Relaxed surfaces of IrPS (Pca21)

Miller indices refer to the conventional cell with roughly a = 5.7 Å, b = 5.7 Å, c = 5.7 Å. A slab's termination, or an adsorbate's site, needn't be the most stable one. Unless it was free, the lattice is the bulk crystal's, which may come from another functional.

A (010) slab (8 Ir, 8 P and 8 S atoms), relaxed in r2SCAN+rVV10:
24
Lattice="5.6389 0 0 0 5.6527 0 0 0 24.0631" pbc="T T F"
S 0.62 0.607 7.128
S 3.44 2.22 7.128
Ir 5.611 2.833 7.896
Ir 2.791 5.646 7.896
P 2.178 3.445 8.398
P 4.998 5.034 8.398
P 2.179 0.634 9.952
P 4.999 2.192 9.952
Ir 0.019 0.043 10.554
Ir 2.838 2.783 10.554
S 0.614 3.45 11.217
S 3.434 5.029 11.217
S 0.614 0.624 12.846
S 3.434 2.203 12.846
Ir 0.019 2.87 13.509
Ir 2.838 5.609 13.509
P 2.179 3.461 14.111
P 4.999 5.018 14.111
P 2.178 0.618 15.666
P 4.998 2.208 15.666
Ir 5.611 0.007 16.167
Ir 2.791 2.819 16.167
S 0.62 3.433 16.935
S 3.44 5.046 16.935
